Relaxed structures: P21/c LaTaO4(001) on I-42d CuInS2(110)

2 cells of LaTaO4(001) on 2 of CuInS2(110), with [100] along [1-10]; the film is strained by +2.1% and −0.2% in the plane and −0.3% along its normal. The learned potential PET-MAD placed the film on the substrate, for up to three pairs of terminations. DFT then relaxed up to 6 Å on each side of the interface, with the rest of the substrate held and the rest of the film rigid, and the same atoms of each slab alone.

The interface (24 Cu, 24 In, 20 La, 80 O, 48 S and 20 Ta atoms), relaxed in r2SCAN+rVV10:
216
Lattice="4.4591 6.3681 0 -9.0945 6.3681 0 0 0 56" pbc="T T F"
S 1.046 3.769 7.315
S -1.272 10.137 7.315
S -1.075 0.843 7.439
S -3.393 7.211 7.439
In -5.427 5.997 8.048
In 1.35 5.997 8.048
Cu -0.854 2.984 8.115
Cu -3.172 9.352 8.115
Cu -4.719 3.312 9.297
Cu 2.058 3.312 9.297
S -2.435 3.916 9.384
S -4.753 10.284 9.384
In -9.027 6.399 9.464
In -2.251 6.399 9.464
S -6.765 7.344 9.604
S 0.012 7.344 9.604
S -5.639 4.064 11.29
S 1.138 4.064 11.29
In -1.183 3.179 11.399
Cu -5.688 6.367 11.399
Cu 1.089 6.367 11.399
In -3.501 9.547 11.399
S -3.504 7.072 11.524
S 3.273 7.072 11.524
S -6.908 7.072 13.236
S -0.131 7.072 13.236
Cu 0 0 13.349
In -4.547 3.184 13.349
In 2.229 3.184 13.349
Cu -2.318 6.368 13.349
S -2.231 4.072 13.462
S -4.549 10.441 13.462
S -1.072 0.888 15.179
S -3.39 7.256 15.179
Cu -1.159 3.184 15.292
In -5.706 6.368 15.292
In 1.071 6.368 15.292
Cu -3.477 9.552 15.292
S 1.028 3.888 15.405
S -1.29 10.256 15.405
S -2.36 3.888 17.123
S -4.678 10.256 17.123
In 0 0 17.236
Cu -4.547 3.184 17.236
Cu 2.23 3.184 17.236
In -2.318 6.368 17.236
S -6.778 7.256 17.349
S -0.001 7.257 17.349
S -5.619 4.072 19.067
S 1.157 4.073 19.067
In -1.159 3.184 19.179
Cu -5.706 6.368 19.179
Cu 1.071 6.368 19.179
In -3.477 9.552 19.179
S -3.519 7.072 19.292
S 3.257 7.072 19.292
S -6.908 7.072 21.01
S -0.131 7.072 21.01
Cu 0 0 21.123
In -4.547 3.184 21.123
In 2.23 3.184 21.123
Cu -2.318 6.368 21.123
S -2.231 4.072 21.236
S -4.549 10.441 21.236
S -1.072 0.888 22.953
S -3.39 7.256 22.953
Cu -1.159 3.184 23.066
In -5.706 6.368 23.066
In 1.071 6.368 23.066
Cu -3.477 9.552 23.066
S 1.028 3.888 23.179
S -1.29 10.256 23.179
S -4.724 10.258 24.826
S -2.388 3.854 24.894
Cu 2.183 3.196 25.043
In -2.321 6.323 24.999
In 4.455 6.366 25.004
S -6.793 7.268 25.148
S -0.021 7.267 25.069
Cu -0.141 9.57 25.074
In -3.273 9.463 26.688
S 1.002 4.104 26.843
Cu 1.11 6.388 26.9
In -1.341 3.215 27.04
S -5.527 4.114 26.974
Cu -5.808 6.359 27.009
S -3.592 7.028 27.012
S 3.256 7.114 27.076
Cu -8.636 6.379 28.349
S -0.284 7.334 28.408
S -4.613 10.511 28.462
In -6.831 9.339 28.589
Cu -2.266 6.283 28.726
S -6.656 6.946 29.105
S -2.306 4.053 29.173
In -0.27 9.641 29.339
O 2.178 3.628 30.565
O -2.68 7.083 30.564
O -5.895 4.311 30.834
La 0.487 6.214 30.875
La -4.219 9.193 30.978
O 2.775 7.377 31.062
O 0.509 8.628 31.285
O -3.883 11.495 31.589
Ta -2.026 2.755 31.673
O -0.302 3.617 31.672
Ta -6.592 5.917 31.685
O -4.905 6.907 31.972
O -2.98 4.524 32.189
O -7.607 7.614 32.19
Ta -2.911 6.44 32.307
Ta 1.595 3.181 32.356
O 1.546 5.222 32.714
O -1.01 6.578 32.731
O -2.934 8.512 32.78
O -5.658 9.664 32.87
La 3.669 6.153 33.056
La -0.83 9.371 33.137
O -1.874 2.156 33.472
O -6.335 5.237 33.474
O 1.013 3.091 34.296
O -3.404 6.298 34.324
La 0.025 5.432 34.631
La -4.489 8.558 34.65
O 0.23 8.259 34.931
O -4.309 11.478 34.907
O 2.15 6.43 35.195
O -2.403 9.617 35.249
Ta -6.935 5.226 35.449
Ta -2.376 2.044 35.471
O -2.226 3.99 35.508
O -6.783 7.188 35.477
O -0.5 1.672 36.107
O -5.047 4.856 36.107
Ta 1.292 2.458 36.174
Ta -3.255 5.642 36.174
O -1.331 6.261 36.418
O -5.878 9.445 36.418
O 0.851 4.252 36.675
O -3.696 7.436 36.675
La 3.41 5.387 36.965
La -1.137 8.571 36.965
O 1.408 8.402 37.315
O -3.139 11.585 37.315
O -3.154 5.103 38.105
O -7.701 8.287 38.105
La -0.612 4.932 38.452
La -5.159 8.116 38.452
O 1.946 6.062 38.743
O -2.601 9.247 38.743
O -0.417 7.244 38.999
O -4.964 10.428 38.999
Ta 1.507 7.862 39.237
Ta -3.04 11.046 39.237
O -1.159 2.274 39.312
O -5.707 5.458 39.312
O -3.965 3.123 39.92
O -8.512 6.307 39.92
Ta 0.719 1.882 39.985
Ta -3.828 5.066 39.985
O 0.637 3.907 40.229
O -3.91 7.091 40.229
O -1.986 5.294 40.488
O -6.533 8.478 40.488
La 2.735 4.886 40.779
La -1.813 8.07 40.779
O 1.724 7.22 41.125
O -2.824 10.404 41.125
O 0.173 1.802 41.914
O -4.374 4.986 41.914
La -0.842 4.139 42.26
La -5.389 7.323 42.26
O -0.665 6.931 42.555
O -5.213 10.115 42.555
O 1.251 5.118 42.813
O -3.296 8.302 42.813
Ta 1.179 7.144 43.048
Ta -3.368 10.328 43.048
O -3.144 2.72 43.124
O -7.691 5.904 43.124
Ta 0.392 1.175 43.726
Ta -4.155 4.359 43.726
O 3.086 6.712 43.709
O -1.461 9.896 43.709
O -2.264 4.996 44.029
O -6.812 8.18 44.029
O -0.149 2.911 44.308
O -4.696 6.095 44.308
La 2.579 4.149 44.591
La -1.969 7.333 44.591
O 0.508 7.088 44.913
O -4.039 10.272 44.913
O -3.976 3.693 45.674
O -8.523 6.877 45.674
La -1.466 3.691 46.155
La -6.013 6.875 46.155
O 1.03 4.728 46.363
O -3.517 7.912 46.363
O -1.357 6.023 46.641
O -5.905 9.207 46.641
Ta 0.608 6.55 47.034
O 2.393 7.279 46.962
Ta -3.939 9.734 47.034
O -2.154 10.463 46.962
Ta -0.083 0.606 47.401
Ta -4.63 3.79 47.401
O -0.432 8.251 47.722
O -4.979 11.435 47.722
O -0.233 2.547 47.774
O -4.781 5.731 47.774
O -2.946 4.028 48.16
O -7.493 7.212 48.16
La 1.754 3.586 48.292
La -2.794 6.77 48.292
O 0.717 5.745 48.695
O -3.83 8.929 48.695

The strained slab of P21/c LaTaO4(001) alone (20 La, 80 O and 20 Ta atoms), relaxed in r2SCAN+rVV10:
120
Lattice="4.4591 6.3681 0 -9.0945 6.3681 0 0 0 32" pbc="T T F"
O -2.105 6.506 6.922
O -6.652 9.691 6.923
La 0.267 6.331 7.331
La -4.28 9.516 7.331
O 2.779 7.381 7.469
O -1.769 10.564 7.469
O 0.557 8.549 7.816
O -3.99 11.734 7.815
O -0.313 3.576 7.892
O -4.861 6.759 7.891
Ta -2.022 2.691 8.212
Ta -6.569 5.875 8.211
Ta 1.637 3.182 8.585
Ta -2.911 6.365 8.585
O -2.991 4.436 8.676
O -7.537 7.621 8.675
O 1.454 5.204 8.972
O -3.094 8.387 8.972
O -1.068 6.615 9.269
O -5.615 9.799 9.269
La 3.607 6.116 9.461
La -0.94 9.3 9.461
O -1.708 2.108 9.938
O -6.255 5.292 9.938
O 1.092 3.091 10.698
O -3.456 6.275 10.698
La 0.018 5.343 11.027
La -4.53 8.527 11.027
O 0.246 8.326 11.301
O -4.301 11.51 11.301
O 2.11 6.414 11.583
O -2.437 9.598 11.583
Ta -2.394 2.04 11.89
O -2.21 3.982 11.914
Ta -6.941 5.224 11.89
O -6.757 7.166 11.914
O -0.511 1.662 12.496
O -5.058 4.846 12.496
Ta 1.281 2.449 12.563
Ta -3.267 5.633 12.563
O -1.342 6.252 12.807
O -5.89 9.436 12.807
O 0.84 4.243 13.065
O -3.708 7.427 13.065
La 3.399 5.377 13.355
La -1.148 8.561 13.355
O 1.397 8.392 13.705
O -3.15 11.576 13.705
O -3.165 5.093 14.495
O -7.712 8.277 14.495
La -0.623 4.923 14.841
La -5.17 8.107 14.841
O 1.935 6.053 15.132
O -2.612 9.237 15.132
O -0.428 7.234 15.389
O -4.976 10.419 15.389
Ta 1.496 7.852 15.627
Ta -3.051 11.036 15.627
O -1.171 2.265 15.702
O -5.718 5.449 15.702
O -3.976 3.114 16.31
O -8.524 6.298 16.31
Ta 0.708 1.873 16.375
Ta -3.839 5.057 16.375
O 0.626 3.897 16.619
O -3.921 7.081 16.619
O -1.997 5.285 16.878
O -6.544 8.469 16.878
La 2.724 4.876 17.168
La -1.824 8.06 17.168
O 1.712 7.211 17.515
O -2.835 10.395 17.515
O 0.162 1.792 18.304
O -4.385 4.976 18.304
La -0.853 4.13 18.649
La -5.4 7.314 18.649
O -0.677 6.921 18.945
O -5.224 10.105 18.945
O 1.24 5.109 19.202
O -3.308 8.293 19.202
Ta 1.168 7.135 19.438
Ta -3.379 10.319 19.438
O -3.155 2.71 19.514
O -7.702 5.894 19.514
Ta 0.381 1.166 20.116
Ta -4.166 4.35 20.116
O 3.075 6.703 20.099
O -1.472 9.887 20.099
O -2.276 4.987 20.419
O -6.823 8.171 20.419
O -0.16 2.902 20.697
O -4.707 6.086 20.697
La 2.567 4.14 20.98
La -1.98 7.324 20.98
O 0.497 7.079 21.302
O -4.05 10.262 21.302
O -3.987 3.684 22.063
O -8.535 6.868 22.063
La -1.477 3.682 22.544
La -6.024 6.866 22.544
O 1.019 4.719 22.752
O -3.528 7.903 22.752
O -1.368 6.014 23.03
O -5.916 9.198 23.03
Ta 0.597 6.54 23.423
O 2.382 7.27 23.351
Ta -3.951 9.725 23.423
O -2.165 10.454 23.351
Ta -0.094 0.597 23.791
Ta -4.641 3.781 23.791
O -0.443 8.242 24.111
O -4.99 11.426 24.111
O -0.245 2.538 24.164
O -4.792 5.722 24.164
O -2.957 4.018 24.549
O -7.504 7.202 24.549
La 1.742 3.577 24.681
La -2.805 6.761 24.681
O 0.706 5.736 25.084
O -3.842 8.92 25.084
